Relaxed structures from a DFT study of these cases:
- Sn on Zn's site with added H near the interface of amorphous Al2O3 on amorphous InGaZn4O7
- Sn on Zn's site near the interface of amorphous Al2O3 on amorphous InGaZn4O7

They can include metastable forms and reference structures, such as a clean host or a free molecule. Learned potentials proposed many of the starting structures, and made any amorphous part.

A periodic cell (Al52Ga11In11O155SnZn43, charge +1, net moment 1 μB), relaxed in HSE06:
273
Lattice="11 0 0 0 11 0 0 0 25.5228" pbc="T T T"
Al 3.608 1.324 0.014
Zn 3.57 4.342 0.041
Zn 0.547 1.325 0.136
O 5.504 3.852 0.154
Zn 2.322 6.87 0.225
O 8.553 7.757 0.187
Al 10.672 4.573 0.319
Zn 10.521 7.886 0.421
Zn 5.079 8.632 0.353
Ga 6.635 0.494 0.476
O 6.993 9.725 0.58
In 7.564 5.831 0.651
O 3.183 8.788 0.737
Zn 8.607 2.312 1.378
O 2.988 5.58 1.42
O 5.992 7.202 1.413
O 3.949 1.845 1.676
O 10.418 1.552 1.782
O 7.743 3.977 2.045
O 6.85 1.366 2.084
O 10.826 4.45 2.111
O 0.804 7.588 2.116
In 7.701 8.446 2.127
In 5.702 3.19 2.258
Zn 4.457 6.493 2.36
Zn 1.321 5.694 2.513
Zn 2.328 8.843 2.537
O 8.62 6.586 2.578
Zn 10.648 10.886 2.704
Ga 3.052 0.941 3.012
O 9.488 9.356 2.967
O 1.666 10.659 2.975
Zn 0.317 2.77 3.144
O 4.897 4.872 3.322
Zn 10.437 7.673 3.529
In 8.899 4.803 3.626
O 3.753 7.877 3.603
O 6.912 9.553 3.693
Zn 6.335 0.598 3.793
O 2.156 2.39 3.814
O 4.398 10.962 3.82
O 5.443 2.494 4.403
O 1.896 5.405 4.407
Zn 5.184 8.967 4.415
In 3.434 3.846 4.616
Ga 8.653 10.008 4.615
O 10.293 0.186 4.734
O 10.156 3.346 4.712
Zn 5.763 5.772 4.855
O 0.93 8.428 4.876
Zn 1.06 10.397 4.936
O 9.926 6.314 5.024
Zn 2.538 7.212 4.986
O 7.699 0.471 5.277
O 7.561 4.977 5.306
Zn 4.378 0.587 5.644
O 6.431 7.425 5.57
Zn 9.455 1.642 5.84
In 0.35 4.806 5.752
Ga 8.195 6.855 5.907
O 8.976 8.681 5.862
O 4.617 4.698 6.068
O 2.432 0.195 6.154
In 6.392 3.26 6.202
O 4.691 9.623 6.253
In 10.809 7.996 6.601
O 1.82 3.578 6.676
O 3.018 7.57 6.837
O 5.338 1.463 7.034
Zn 1.508 1.67 6.966
Zn 7.029 0.317 7.122
O 8.028 2.193 7.232
Zn 5.816 8.348 7.254
Sn 2.924 9.512 7.287
O 0.469 6.161 7.43
O 10.698 1.466 7.564
O 0.913 9.432 7.642
O 8.67 6.912 7.76
Zn 4.669 5.284 7.915
O 6.228 4.137 8.173
Zn 2.188 6.68 8.325
O 6.838 9.773 8.336
Ga 1.989 3.799 8.538
O 5.601 6.892 8.505
Zn 4.255 1.249 8.611
Zn 9.752 2.818 8.61
Zn 0.101 10.882 8.687
Zn 7.315 5.696 8.822
O 2.541 2.076 8.904
O 3.772 10.304 8.897
Zn 7.004 2.58 8.961
Zn 10.203 5.71 8.967
O 3.131 5.098 9.122
In 8.38 8.563 9.153
O 8.758 4.43 9.33
O 0.405 3.994 9.429
O 9.554 10.171 9.689
O 2.381 7.749 9.866
O 5.699 1.408 9.951
O 8.596 2.06 10.126
Zn 5.752 10.287 10.139
O 10.463 7.131 10.265
O 1.191 10.974 10.315
O 7.55 7.142 10.405
Zn 5.535 7.301 10.393
Ga 8.616 0.39 10.849
In 2.84 9.608 10.761
In 2.155 1.705 11.024
Ga 1.097 7.264 11.076
Ga 8.445 3.69 11.162
Zn 3.486 5.112 11.238
O 4.785 8.89 11.219
O 6.61 3.882 11.345
O 7.256 10.335 11.337
Ga 5.4 2.463 11.436
Zn 0.427 4.407 11.396
O 3.71 3.187 11.493
Zn 10.794 9.978 11.457
Zn 8.986 6.973 11.738
O 3.536 0.328 11.806
O 9.617 4.957 11.845
O 4.965 6.168 11.929
O 1.725 5.775 12.052
O 1.219 8.807 12.064
O 9.804 0.44 12.22
O 0.731 2.669 12.177
O 9.443 8.667 12.647
Zn 6.469 5.301 12.785
O 8.464 2.652 12.908
Zn 4.755 7.864 12.987
O 5.656 1.614 13.143
Zn 7.78 9.588 13.052
Ga 10.197 2.002 13.169
Al 4.14 0.53 13.428
O 8.005 6.247 13.604
Zn 0.033 8.575 13.73
Zn 9.678 5.301 13.811
O 3.029 7.539 13.884
Ga 7.123 2.425 14.139
Zn 4.315 3.257 14.115
Al 2.027 6.076 14.051
O 6.359 8.339 14.097
Zn 1.578 2.694 14.175
O 2.732 4.431 14.238
O 0.238 6.666 14.242
O 3.197 1.664 14.264
O 6.184 4.068 14.338
O 4.241 9.983 14.338
O 0.213 1.253 14.445
O 10.525 3.733 14.404
O 7.225 10.646 14.614
O 1.256 9.636 14.849
Al 7.569 7.315 14.979
Al 2.869 8.921 14.959
Al 5.803 9.768 15.264
Al 0.376 0.001 15.579
O 7.807 1.887 15.778
O 9.046 7.826 15.835
Al 8.136 0.179 15.995
O 4.343 5.68 16.017
O 1.833 6.008 15.995
O 9.721 10.417 15.963
Al 10.762 3.772 16.122
Al 5.897 4.777 16.068
Al 0.201 6.705 16.07
O 4.595 3.235 16.168
Al 2.963 4.434 16.162
O 6.799 6.377 16.222
O 1.496 3.256 16.267
O 5.336 0.159 16.557
O 10.111 5.419 16.593
O 3.188 8.41 16.599
O 6.375 8.897 16.699
O 7.4 4.157 16.975
Al 9.73 8.958 16.972
O 0.907 0.54 17.08
Al 4.844 1.775 17.127
O 0.333 8.189 17.066
O 9.847 2.878 17.254
Al 3.509 6.485 17.414
Al 1.62 1.999 17.545
Al 7.962 2.537 17.536
Al 8.559 5.354 17.552
O 7.738 0.006 17.731
Al 6.417 7.451 17.794
Al 1.923 8.646 17.836
O 3.287 1.527 17.946
O 3.068 4.72 17.94
Al 6.085 10.239 17.981
O 6.171 2.339 18.212
O 5.02 6.553 18.438
O 7.78 6.589 18.558
O 2.41 7.185 18.623
O 9.479 9.423 18.668
O 2.215 10.027 18.842
O 1.091 2.938 18.933
O 8.788 1.892 19.091
Al 10.195 3.066 19.109
O 9.164 4.568 19.104
O 5.979 8.812 19.074
Al 8.939 0.132 19.242
O 5.088 0.128 19.32
Al 3.326 0.331 19.253
Al 2.507 4.18 19.494
Al 5.735 3.094 19.725
O 3.939 3.099 20.111
O 6.445 4.688 20.053
O 1.129 5.285 20.065
Al 5.183 5.925 20.08
O 0.723 8.403 20.145
Al 9.996 8.499 20.065
Al 8.171 5.62 20.15
O 10.667 0.242 20.261
Al 2.016 6.947 20.328
Al 1.173 10.137 20.419
O 9.319 6.993 20.464
O 3.563 5.567 20.636
Al 5.037 8.632 20.563
O 7.752 10.798 20.554
O 2.439 0.412 20.788
Al 6.103 0.335 20.858
O 10.525 3.02 20.945
O 3.308 8.32 20.964
O 5.902 2.059 21.147
O 5.846 7.149 21.191
Al 0.559 4.357 21.416
O 9.51 9.179 21.646
O 5.29 9.976 21.65
Al 10.739 1.416 21.665
Al 4.261 2.618 21.847
O 2.17 3.764 22.047
O 8.356 5.544 22.019
O 1.824 6.623 22.128
Al 9.01 7.291 22.185
Al 8.399 10.479 22.224
O 0.938 10.066 22.358
O 9.228 1.119 22.519
Al 3.274 5.327 22.502
Al 2.341 0.309 22.575
Al 2.966 8.061 22.725
O 3.952 1.137 22.77
O 4.702 4.069 22.818
O 1.059 1.606 22.931
O 6.828 0.315 22.981
O 10.772 4.816 22.953
O 7.623 7.918 23.018
Al 5.964 7.209 23.082
O 4.198 6.823 23.162
Al 8.942 4.581 23.331
O 10.415 7.485 23.271
O 7.546 3.376 23.391
Al 10.602 9.3 23.364
Al 5.06 10.551 23.371
Al 7.887 1.655 23.528
O 3.25 9.832 23.471
Al 0.789 6.348 23.629
Al 1.633 3.259 23.758
O 8.951 9.939 23.891
Al 6.033 4.206 23.997
O 2.282 5.093 24.092
O 5.752 8.864 24.082
O 6.515 5.869 24.219
O 1.908 7.866 24.182
Al 7.695 8.879 24.555
O 2.989 2.713 24.754
Al 2.102 9.55 24.982
O 5.037 0.391 25.07
O 0.376 3.16 25.074
O 9.062 4.741 25.113
O 0.283 9.528 25.078
O 8.002 1.469 25.252
O 0.35 6.136 25.415
O 2.169 0.294 25.492

A periodic cell (Al52Ga11HIn11O155SnZn43, charge +3), relaxed in r2SCAN:
274
Lattice="11 0 0 0 11 0 0 0 25.5228" pbc="T T T"
Al 3.615 1.328 0.029
O 2.186 0.286 0.074
Zn 0.536 1.294 0.117
Zn 3.58 4.331 0.054
Zn 2.455 6.795 0.114
O 5.515 3.864 0.163
O 8.556 7.748 0.212
Al 10.665 4.569 0.339
Zn 10.543 7.891 0.421
Zn 5.093 8.649 0.369
Ga 6.647 0.505 0.499
In 7.541 5.831 0.63
O 6.996 9.734 0.613
O 3.205 8.761 0.76
Zn 8.623 2.34 1.389
O 2.993 5.577 1.449
O 5.999 7.197 1.449
O 3.957 1.862 1.702
O 10.422 1.565 1.804
O 6.841 1.382 2.129
O 7.734 3.992 2.064
O 10.8 4.45 2.15
In 7.711 8.449 2.139
In 5.685 3.193 2.235
O 0.763 7.62 2.151
Zn 4.457 6.499 2.371
Zn 1.287 5.743 2.459
Zn 2.309 8.816 2.517
O 8.669 6.631 2.672
Zn 10.656 10.886 2.689
Ga 3.027 0.9 2.965
O 9.479 9.395 2.978
O 1.654 10.629 2.997
Zn 0.333 2.759 3.146
O 4.901 4.859 3.332
Zn 10.383 7.665 3.534
In 8.918 4.796 3.63
O 3.748 7.879 3.631
O 6.898 9.544 3.726
Zn 6.337 0.526 3.783
O 2.155 2.352 3.845
O 4.378 10.926 3.841
O 1.862 5.43 4.385
Zn 5.167 8.977 4.374
O 5.298 2.468 4.493
In 3.386 3.896 4.605
Ga 8.676 10.033 4.619
O 10.174 3.335 4.736
O 10.318 0.204 4.756
Zn 5.756 5.76 4.858
O 0.88 8.419 4.898
Zn 2.482 7.237 4.968
Zn 1.059 10.378 4.958
O 9.915 6.29 5.087
O 7.709 0.502 5.261
O 7.544 4.931 5.311
Zn 4.246 0.989 5.464
O 6.424 7.399 5.585
Zn 9.489 1.666 5.829
In 0.348 4.811 5.761
O 8.948 8.68 5.845
Ga 8.192 6.838 5.915
O 4.596 4.708 6.079
O 2.491 0.2 6.154
In 6.399 3.236 6.219
O 4.758 9.565 6.356
In 10.758 7.987 6.633
O 1.833 3.579 6.65
H 5.157 10.403 6.671
O 3.019 7.636 6.8
O 5.361 1.26 7.008
Zn 1.525 1.66 6.965
Zn 7.206 0.317 7.172
O 8.045 2.175 7.243
Zn 5.943 8.239 7.318
O 0.496 6.16 7.436
Sn 2.85 9.531 7.372
O 10.711 1.509 7.549
O 0.837 9.519 7.587
O 8.681 6.926 7.769
Zn 4.662 5.232 7.93
O 6.21 4.08 8.175
Zn 2.238 6.659 8.277
O 6.893 9.737 8.304
Ga 1.997 3.797 8.526
O 5.598 6.822 8.541
Zn 4.291 1.27 8.616
Zn 9.793 2.832 8.637
Zn 0.096 10.951 8.705
O 2.561 2.068 8.851
Zn 7.308 5.673 8.857
O 3.803 10.32 8.91
Zn 7.045 2.578 8.995
Zn 10.187 5.719 8.957
O 3.122 5.11 9.119
O 8.758 4.425 9.303
In 8.436 8.559 9.29
O 0.401 4 9.394
O 2.293 7.86 9.729
O 9.579 10.228 9.681
O 5.736 1.385 9.946
O 8.625 2.066 10.132
Zn 5.743 10.276 10.143
O 10.388 7.211 10.185
O 1.201 0.001 10.312
O 7.535 7.084 10.43
Zn 5.538 7.273 10.424
In 2.85 9.613 10.801
Ga 8.609 0.394 10.861
In 2.175 1.723 11.027
Ga 1.048 7.312 10.982
Ga 8.454 3.702 11.178
O 4.789 8.869 11.216
O 6.61 3.909 11.295
Zn 3.47 5.118 11.275
O 7.307 10.215 11.257
Ga 5.414 2.475 11.423
O 3.72 3.197 11.417
Zn 0.442 4.422 11.377
Zn 10.816 10.043 11.499
O 3.586 0.342 11.775
O 9.636 4.987 11.813
Zn 8.967 6.958 11.786
O 4.953 6.157 11.949
O 1.706 5.826 11.952
O 1.214 8.813 12.032
O 0.717 2.687 12.143
O 9.763 0.446 12.261
O 9.448 8.674 12.615
Zn 6.472 5.303 12.782
O 8.46 2.686 12.888
Zn 4.774 7.852 13.016
O 5.694 1.605 13.104
Zn 7.792 9.589 13.056
Ga 10.196 2.032 13.183
Al 4.177 0.537 13.411
O 8.017 6.242 13.591
Zn 0.025 8.578 13.718
Zn 9.686 5.289 13.806
O 3.025 7.55 13.853
Al 2.014 6.098 14.046
Ga 7.126 2.434 14.134
Zn 4.325 3.29 14.118
O 6.378 8.339 14.088
O 3.223 1.693 14.21
Zn 1.591 2.702 14.166
O 2.724 4.448 14.181
O 0.22 6.665 14.194
O 6.185 4.08 14.323
O 4.254 9.985 14.314
O 0.261 1.238 14.395
O 10.514 3.71 14.388
O 7.225 10.661 14.587
O 1.259 9.627 14.815
Al 2.878 8.926 14.945
Al 7.591 7.316 14.978
Al 5.811 9.778 15.262
Al 0.382 10.995 15.551
O 7.82 1.901 15.758
O 9.099 7.811 15.808
O 9.723 10.415 15.933
Al 8.146 0.192 15.975
O 4.337 5.699 15.996
O 1.801 6.012 15.955
Al 0.159 6.725 16.042
Al 10.755 3.766 16.118
Al 2.945 4.46 16.148
Al 5.898 4.79 16.073
O 4.592 3.249 16.154
O 1.499 3.256 16.241
O 6.813 6.385 16.218
O 5.338 0.164 16.541
O 10.1 5.409 16.567
O 3.206 8.417 16.585
O 6.425 8.912 16.691
O 7.398 4.156 16.978
Al 9.742 8.968 16.969
O 0.913 0.53 17.055
Al 4.842 1.785 17.115
O 0.346 8.2 17.056
O 9.851 2.855 17.25
Al 3.537 6.501 17.422
Al 1.617 1.995 17.529
Al 7.959 2.527 17.542
Al 8.561 5.356 17.551
O 7.747 0.046 17.72
Al 6.437 7.465 17.8
Al 1.934 8.657 17.827
O 3.286 1.539 17.934
O 3.061 4.74 17.924
Al 6.096 10.255 17.977
O 6.165 2.341 18.208
O 5.046 6.544 18.434
O 7.801 6.605 18.558
O 2.433 7.202 18.625
O 9.472 9.431 18.666
O 2.22 10.04 18.839
O 1.093 2.94 18.919
O 8.782 1.911 19.118
Al 10.2 3.07 19.114
O 9.181 4.576 19.1
O 5.974 8.822 19.068
Al 8.946 0.148 19.249
Al 3.327 0.348 19.25
O 5.09 0.139 19.313
Al 2.501 4.181 19.474
Al 5.74 3.102 19.726
O 3.934 3.11 20.109
O 6.458 4.695 20.063
O 1.134 5.29 20.066
Al 5.192 5.932 20.089
O 0.722 8.406 20.144
Al 9.993 8.504 20.066
Al 8.186 5.62 20.155
O 10.673 0.249 20.27
Al 2.013 6.959 20.328
Al 1.183 10.139 20.417
O 9.333 6.991 20.48
O 3.568 5.586 20.647
Al 5.03 8.651 20.566
O 7.752 10.803 20.561
Al 6.1 0.345 20.844
O 2.446 0.427 20.794
O 10.537 3.03 20.958
O 3.296 8.345 20.975
O 5.899 2.065 21.154
O 5.84 7.167 21.202
Al 0.565 4.373 21.428
Al 10.738 1.425 21.675
O 9.514 9.184 21.66
O 5.29 9.994 21.66
Al 4.255 2.625 21.849
O 8.358 5.545 22.035
O 2.169 3.774 22.082
O 1.812 6.631 22.145
Al 9.01 7.297 22.198
Al 8.394 10.483 22.235
O 0.958 10.05 22.365
O 9.232 1.124 22.535
Al 3.278 5.343 22.509
Al 2.351 0.308 22.578
Al 2.945 8.09 22.732
O 3.953 1.151 22.797
O 4.699 4.082 22.822
O 6.833 0.319 23.022
O 1.058 1.594 22.968
O 10.783 4.819 22.981
O 7.623 7.925 23.033
Al 5.955 7.231 23.087
O 4.183 6.853 23.188
Al 8.95 4.572 23.336
O 10.401 7.495 23.313
O 7.547 3.377 23.405
Al 10.604 9.316 23.375
Al 5.071 10.572 23.385
O 3.253 9.851 23.51
Al 7.895 1.658 23.552
Al 0.772 6.361 23.647
Al 1.626 3.251 23.777
O 8.956 9.948 23.913
Al 6.034 4.212 23.985
O 2.304 5.117 24.13
O 5.76 8.879 24.106
O 6.495 5.881 24.226
O 1.89 7.885 24.204
Al 7.701 8.885 24.568
O 2.986 2.714 24.777
Al 2.111 9.553 25.02
O 5.047 0.401 25.102
O 0.375 3.15 25.107
O 9.056 4.735 25.131
O 0.285 9.566 25.106
O 8.017 1.484 25.289
O 0.365 6.13 25.455

A periodic cell (Al52Ga11HIn11O155SnZn43, charge +3), relaxed in r2SCAN:
274
Lattice="11 0 0 0 11 0 0 0 25.5228" pbc="T T T"
O 2.168 0.272 0.065
Zn 0.531 1.291 0.115
Al 3.601 1.307 0.075
Zn 3.579 4.329 0.058
O 5.522 3.875 0.175
Zn 2.377 6.81 0.177
O 8.541 7.712 0.193
Al 10.654 4.56 0.342
Zn 10.524 7.88 0.413
Zn 5.083 8.628 0.362
Ga 6.638 0.48 0.509
In 7.51 5.796 0.62
O 6.986 9.707 0.581
O 3.199 8.761 0.763
Zn 8.611 2.294 1.391
O 2.968 5.555 1.443
O 5.988 7.177 1.447
O 3.946 1.826 1.746
O 10.421 1.546 1.796
O 7.747 3.983 2.036
O 6.859 1.343 2.128
O 0.796 7.597 2.129
In 7.716 8.436 2.106
O 10.801 4.442 2.155
In 5.708 3.173 2.254
Zn 4.428 6.487 2.355
Zn 1.297 5.716 2.503
Zn 2.314 8.837 2.522
O 8.676 6.633 2.699
Zn 10.674 10.875 2.703
O 9.481 9.39 2.923
Ga 3.043 0.908 3.071
Zn 0.323 2.73 3.133
O 1.66 10.623 3.062
O 4.859 4.853 3.303
Zn 10.366 7.652 3.479
In 8.931 4.761 3.603
O 3.732 7.86 3.624
O 6.896 9.576 3.648
Zn 6.254 0.616 3.851
O 2.118 2.339 3.886
O 4.344 10.935 3.946
Zn 5.269 8.847 4.313
O 5.457 2.499 4.375
O 1.899 5.412 4.409
In 3.422 3.813 4.602
Ga 8.631 10.007 4.566
O 10.16 3.283 4.718
O 10.285 0.158 4.752
Zn 5.743 5.696 4.809
Zn 2.425 7.27 4.941
O 0.793 8.373 4.867
Zn 1.016 10.31 5.008
O 9.929 6.213 5.082
O 7.682 0.457 5.285
O 7.547 4.901 5.273
O 6.386 7.329 5.553
In 0.365 4.741 5.726
O 8.863 8.596 5.732
Zn 4.253 0.291 5.822
Zn 9.437 1.619 5.804
Ga 8.146 6.758 5.827
O 4.601 4.657 6.066
In 6.381 3.175 6.176
O 4.813 9.398 6.208
H 4.048 8.767 6.306
O 2.33 10.98 6.396
O 1.85 3.527 6.628
In 10.648 7.865 6.555
O 2.86 7.88 6.796
Zn 1.517 1.636 6.947
O 5.327 1.331 7.006
Zn 7.077 0.268 7.144
O 8.024 2.143 7.251
Zn 5.999 8.281 7.308
O 0.543 6.112 7.402
O 10.68 1.55 7.51
O 8.69 6.884 7.693
O 0.371 9.466 7.677
Zn 4.712 5.196 7.9
Sn 2.345 9.502 7.902
O 6.252 4.074 8.148
Zn 2.328 6.595 8.151
O 6.92 9.719 8.364
Ga 1.987 3.788 8.492
O 5.588 6.83 8.509
Zn 4.274 1.238 8.615
Zn 9.701 2.852 8.568
Zn 10.829 0.058 8.714
Zn 7.309 5.674 8.815
O 2.558 2.074 8.862
Zn 10.21 5.682 8.889
Zn 7.005 2.53 8.97
O 3.14 5.106 9.046
O 3.807 10.312 8.972
In 8.542 8.503 9.197
O 0.371 3.966 9.326
O 8.754 4.452 9.309
O 2.206 8.064 9.476
O 9.467 10.25 9.803
O 5.707 1.388 9.957
O 10.325 7.264 10.047
O 8.601 2.083 10.139
Zn 5.801 10.231 10.122
O 1.215 10.947 10.171
O 7.541 7.123 10.398
Zn 5.559 7.245 10.404
Ga 1 7.366 10.775
In 2.906 9.627 10.935
Ga 8.533 0.454 10.968
In 2.133 1.721 10.977
Ga 8.448 3.726 11.157
O 4.802 8.834 11.231
O 6.606 3.926 11.312
Zn 0.431 4.425 11.296
Zn 3.472 5.12 11.258
Ga 5.405 2.493 11.42
O 3.703 3.203 11.429
Zn 10.799 10.048 11.444
O 7.167 10.409 11.456
O 1.692 5.861 11.558
O 9.641 5.018 11.799
Zn 8.938 6.966 11.768
O 3.503 0.381 11.856
O 1.208 8.78 11.938
O 4.962 6.154 11.953
O 0.717 2.711 12.127
O 9.815 0.469 12.261
O 9.47 8.664 12.604
Zn 6.492 5.309 12.794
O 8.46 2.693 12.882
Zn 4.817 7.833 13.037
O 5.666 1.665 13.13
Zn 7.813 9.58 13.09
Ga 10.203 2.059 13.186
Al 4.17 0.597 13.461
O 8.046 6.251 13.603
Zn 0.081 8.541 13.666
Zn 9.743 5.321 13.785
O 3.055 7.591 13.889
Ga 7.128 2.459 14.139
Zn 4.321 3.338 14.112
O 6.4 8.345 14.107
Zn 1.586 2.741 14.159
O 2.703 4.496 14.21
O 0.318 6.659 14.25
O 3.219 1.743 14.277
O 6.183 4.106 14.343
Al 2.122 6.165 14.326
O 4.275 10.026 14.324
O 0.258 1.28 14.416
O 10.523 3.731 14.398
O 7.235 10.677 14.604
O 1.266 9.656 14.752
Al 7.612 7.316 14.998
Al 2.896 8.999 14.96
Al 5.829 9.796 15.28
Al 0.379 -0.001 15.53
O 7.819 1.924 15.761
O 9.141 7.784 15.829
O 9.721 10.419 15.923
Al 8.153 0.216 15.983
O 4.308 5.686 16.006
Al 10.753 3.759 16.133
Al 5.9 4.806 16.089
O 1.825 6.057 16.119
Al 0.134 6.753 16.098
O 4.589 3.251 16.174
Al 2.987 4.38 16.23
O 6.782 6.405 16.212
O 1.5 3.256 16.27
O 5.343 0.167 16.558
O 10.114 5.402 16.597
O 3.202 8.48 16.591
O 6.466 8.928 16.701
O 0.928 0.503 17.041
O 7.402 4.17 16.986
Al 9.743 8.99 16.978
Al 4.84 1.781 17.134
O 0.355 8.246 17.068
O 9.849 2.846 17.264
Al 3.494 6.474 17.443
Al 1.605 1.972 17.549
Al 7.953 2.531 17.558
Al 8.575 5.347 17.579
O 7.754 0.075 17.727
Al 6.423 7.47 17.804
Al 1.946 8.687 17.845
O 3.283 1.537 17.946
O 3.088 4.708 17.981
Al 6.106 10.268 17.997
O 6.163 2.352 18.213
O 5.031 6.538 18.425
O 7.789 6.601 18.556
O 2.427 7.219 18.637
O 9.46 9.44 18.671
O 1.087 2.918 18.94
O 2.229 10.057 18.868
O 8.771 1.922 19.14
Al 10.198 3.066 19.139
O 9.18 4.575 19.12
O 5.948 8.823 19.063
O 5.102 0.158 19.332
Al 8.947 0.159 19.267
Al 3.337 0.367 19.284
Al 2.506 4.162 19.531
Al 5.743 3.091 19.743
O 3.937 3.073 20.132
O 6.449 4.691 20.063
O 1.122 5.285 20.07
Al 5.178 5.923 20.081
O 0.714 8.412 20.145
Al 9.986 8.508 20.069
Al 8.171 5.621 20.166
O 10.669 0.255 20.273
Al 1.994 6.959 20.336
Al 1.18 10.145 20.434
O 9.322 6.994 20.474
O 3.56 5.558 20.647
Al 5.012 8.644 20.567
O 7.749 10.79 20.564
O 2.438 0.438 20.816
Al 6.106 0.339 20.883
O 10.528 3.026 20.976
O 3.283 8.331 20.983
O 5.919 2.065 21.173
O 5.83 7.159 21.188
Al 0.55 4.375 21.44
Al 10.738 1.421 21.693
O 9.515 9.182 21.661
O 5.273 9.981 21.663
Al 4.272 2.603 21.867
O 8.351 5.543 22.033
O 2.154 3.767 22.075
O 1.804 6.619 22.146
Al 9.009 7.292 22.196
Al 8.392 10.47 22.24
O 0.944 10.056 22.371
O 9.226 1.111 22.539
Al 3.269 5.327 22.515
Al 2.346 0.305 22.599
Al 2.943 8.069 22.743
O 3.959 1.133 22.803
O 4.689 4.065 22.832
O 6.821 0.307 23.003
O 1.056 1.591 22.986
O 10.765 4.823 22.982
O 7.612 7.923 23.012
Al 5.947 7.218 23.075
O 4.18 6.83 23.175
Al 8.939 4.568 23.337
O 10.399 7.49 23.308
O 7.538 3.369 23.401
Al 10.598 9.308 23.378
Al 5.054 10.555 23.394
Al 7.883 1.649 23.548
O 3.24 9.835 23.511
Al 0.767 6.348 23.65
Al 1.637 3.246 23.79
O 8.947 9.933 23.914
Al 6.027 4.2 23.989
O 2.291 5.093 24.127
O 5.741 8.858 24.093
O 6.494 5.87 24.207
O 1.89 7.865 24.211
Al 7.689 8.865 24.557
O 2.994 2.696 24.797
Al 2.101 9.541 25.021
O 5.032 0.384 25.113
O 0.375 3.148 25.111
O 9.049 4.725 25.128
O 0.276 9.544 25.105
O 7.999 1.462 25.278
O 0.346 6.122 25.449
